Relaxed structures: I41/a CaWO4(001) on R-3m BaGeF6(10-10)

2 cells of CaWO4(001) on 1 of BaGeF6(10-10), with [1-10] along [0001]; the film is strained by −1.5% and −4.4% in the plane and +2.4% along its normal. The learned potential PET-MAD placed the film on the substrate, for up to three pairs of terminations. DFT then relaxed up to 6 Å on each side of the interface, with the rest of the substrate held and the rest of the film rigid, and the same atoms of each slab alone.

The interface (9 Ba, 14 Ca, 54 F, 9 Ge, 56 O and 14 W atoms), relaxed in r2SCAN+rVV10:
156
Lattice="7.0581 0 0 0 7.2708 0 0 0 53.76" pbc="T T F"
F 4.658 -0.001 6.796
F 6.936 1.235 7.473
F 6.95 6.05 7.467
Ge 5.839 0.001 8.138
Ba 2.263 0.004 8.334
F 4.759 1.268 8.912
F 0.053 3.642 8.94
F 4.768 5.995 8.906
F 2.269 2.406 9.497
F 2.269 4.872 9.501
F 6.872 0.002 9.659
Ge 1.195 3.638 10.285
Ba 4.772 3.637 10.33
F 2.435 0.002 11.024
F 0.179 2.378 11.087
F 0.178 4.895 11.09
F 4.593 1.245 11.732
F 2.341 3.635 11.679
F 4.596 6.026 11.729
Ba 7.042 0.003 12.418
Ge 3.525 7.27 12.469
F 4.803 3.635 13.111
F 2.45 1.254 13.184
F 2.45 6.017 13.184
F 6.961 2.381 13.835
F 6.961 4.889 13.835
F 4.608 0 13.908
Ba 2.353 3.635 14.559
Ge 5.882 3.635 14.559
F 0.098 0 15.21
F 4.803 2.381 15.283
F 4.803 4.889 15.283
F 2.255 1.254 15.934
F 2.255 6.017 15.934
F 6.961 3.635 16.007
Ge 1.176 0 16.658
Ba 4.705 0 16.658
F 2.45 3.635 17.309
F 0.098 1.254 17.382
F 0.098 6.017 17.382
F 4.608 2.381 18.033
F 4.608 4.889 18.033
F 2.255 0 18.106
Ba 0 3.635 18.757
Ge 3.529 3.635 18.757
F 4.803 0 19.408
F 2.45 2.381 19.481
F 2.45 4.889 19.481
F 6.961 1.254 20.132
F 6.961 6.017 20.132
F 4.608 3.635 20.205
Ge 5.883 0.011 20.851
Ba 2.353 7.257 20.872
F 4.786 1.269 21.526
F 4.826 6.039 21.619
F 7.056 3.489 21.653
F 2.151 4.772 22.068
F 6.97 0.057 22.292
F 2.164 2.285 22.428
Ge 1.136 3.647 23.046
Ba 4.622 3.623 22.973
F 2.583 6.885 23.624
F 0.043 4.949 23.673
F 0.084 2.495 23.971
F 4.797 1.059 24.132
F 2.268 3.904 24.383
F 4.644 5.842 24.604
Ba 0.157 0 25.025
Ge 3.641 0.008 25.04
F 2.594 1.41 25.29
F 2.545 6.397 26.186
F 4.794 0.194 26.452
O 0.292 1.249 27.597
O 6.985 5.717 27.568
O 4.054 4.631 27.682
O 3.321 1.881 27.815
Ca 3.657 6.886 28.466
Ca 0.086 3.457 28.653
W 0.113 7.102 28.66
W 3.649 3.308 28.766
O 5.644 0.041 29.572
O 2.103 3.759 29.597
O 1.626 6.761 29.56
O 5.18 3.031 29.691
O 3.295 1.337 30.534
O 0.445 1.806 30.47
O 6.836 4.964 30.495
O 3.976 5.453 30.505
Ca 5.4 1.542 31.486
W 1.857 1.573 31.54
Ca 1.872 5.22 31.47
W 5.402 5.187 31.532
O 1.577 0.078 32.487
O 2.132 3.064 32.492
O 5.119 3.71 32.501
O 5.678 6.675 32.486
O 3.907 1.217 33.346
O 6.88 1.911 33.341
O 0.378 4.852 33.346
O 3.351 5.546 33.341
W 0.098 3.38 34.32
W 3.627 7.015 34.32
Ca 3.627 3.381 34.364
Ca 0.098 7.016 34.364
O 2.215 0.031 35.36
O 1.512 3.08 35.352
O 5.744 3.666 35.36
O 5.041 6.715 35.352
O 3.981 1.849 36.242
O 0.452 5.484 36.242
O 6.804 1.261 36.251
O 3.275 4.897 36.251
Ca 1.863 1.563 37.239
Ca 5.392 5.198 37.239
W 5.391 1.562 37.285
W 1.862 5.198 37.285
O 5.116 0.091 38.262
O 5.671 3.037 38.256
O 1.587 3.726 38.262
O 2.142 6.672 38.256
O 0.378 1.217 39.112
O 3.351 1.911 39.107
O 3.907 4.852 39.112
O 6.88 5.546 39.107
Ca 0.098 3.381 40.13
W 3.627 3.38 40.086
W 0.098 7.015 40.086
Ca 3.627 7.016 40.13
O 5.744 0.031 41.126
O 5.041 3.08 41.118
O 2.215 3.666 41.126
O 1.512 6.715 41.118
O 3.285 1.242 42.061
O 0.439 1.873 42.057
O 6.815 4.877 42.061
O 3.968 5.508 42.057
Ca 5.391 1.56 43.044
Ca 1.862 5.195 43.044
W 1.862 1.56 43.073
W 5.391 5.195 43.073
O 1.589 0.057 44.006
O 2.135 3.063 44.006
O 5.118 3.692 44.006
O 5.664 6.698 44.006
O 6.901 1.838 44.948
O 3.372 5.473 44.948
O 3.882 1.282 44.95
O 0.353 4.917 44.95
W 0.094 3.377 45.861
Ca 3.623 3.376 45.856
Ca 0.093 7.012 45.856
W 3.623 7.012 45.861
O 1.52 3.185 46.875
O 5.724 3.573 46.874
O 5.049 6.821 46.875
O 2.195 7.209 46.874

The strained slab of I41/a CaWO4(001) alone (14 Ca, 56 O and 14 W atoms), relaxed in r2SCAN+rVV10:
84
Lattice="7.0581 0 0 0 7.2708 0 0 0 33.6" pbc="T T F"
O 0.307 1.181 7.191
O 3.394 1.942 7.192
O 3.836 4.819 7.191
O 6.923 5.575 7.193
Ca 0.088 3.379 8.181
W 3.616 3.381 8.19
W 0.087 7.014 8.19
Ca 3.616 7.016 8.181
O 5.639 0.042 9.131
O 5.122 3.083 9.13
O 2.11 3.677 9.132
O 1.593 6.718 9.13
O 3.284 1.291 10.062
O 0.421 1.833 10.061
O 6.813 4.926 10.061
O 3.95 5.468 10.061
Ca 5.382 1.564 11.024
Ca 1.853 5.199 11.024
W 1.853 1.564 11.084
W 5.382 5.199 11.084
O 1.566 0.077 12.038
O 2.147 3.051 12.034
O 5.095 3.713 12.038
O 5.676 6.687 12.034
O 3.899 1.217 12.907
O 6.872 1.911 12.902
O 0.37 4.852 12.907
O 3.343 5.546 12.902
W 0.09 3.38 13.881
Ca 3.619 3.381 13.924
Ca 0.09 7.016 13.924
W 3.619 7.016 13.881
O 2.207 0.031 14.921
O 1.504 3.08 14.913
O 5.736 3.667 14.921
O 5.033 6.715 14.913
O 6.796 1.262 15.812
O 3.973 1.849 15.803
O 3.267 4.897 15.812
O 0.444 5.484 15.803
Ca 1.855 1.563 16.799
W 5.383 1.562 16.845
W 1.854 5.198 16.845
Ca 5.385 5.198 16.799
O 5.108 0.091 17.822
O 5.663 3.037 17.817
O 1.579 3.726 17.822
O 2.134 6.672 17.817
O 0.37 1.217 18.673
O 3.343 1.911 18.668
O 3.899 4.852 18.673
O 6.872 5.546 18.668
W 3.619 3.38 19.647
W 0.09 7.016 19.647
Ca 0.09 3.381 19.69
Ca 3.619 7.016 19.69
O 5.736 0.031 20.687
O 5.033 3.08 20.679
O 2.207 3.667 20.687
O 1.504 6.715 20.679
O 3.278 1.242 21.622
O 0.431 1.873 21.617
O 6.807 4.877 21.622
O 3.96 5.508 21.617
W 1.854 1.56 22.633
Ca 5.383 1.56 22.605
Ca 1.854 5.196 22.605
W 5.383 5.195 22.633
O 1.581 0.057 23.566
O 2.127 3.063 23.566
O 5.11 3.692 23.566
O 5.656 6.699 23.566
O 3.874 1.282 24.511
O 6.893 1.838 24.509
O 0.345 4.917 24.511
O 3.364 5.473 24.509
W 0.086 3.377 25.422
Ca 3.615 3.377 25.416
Ca 0.086 7.012 25.416
W 3.615 7.013 25.422
O 1.512 3.186 26.436
O 5.716 3.573 26.434
O 5.041 6.821 26.436
O 2.188 7.209 26.434
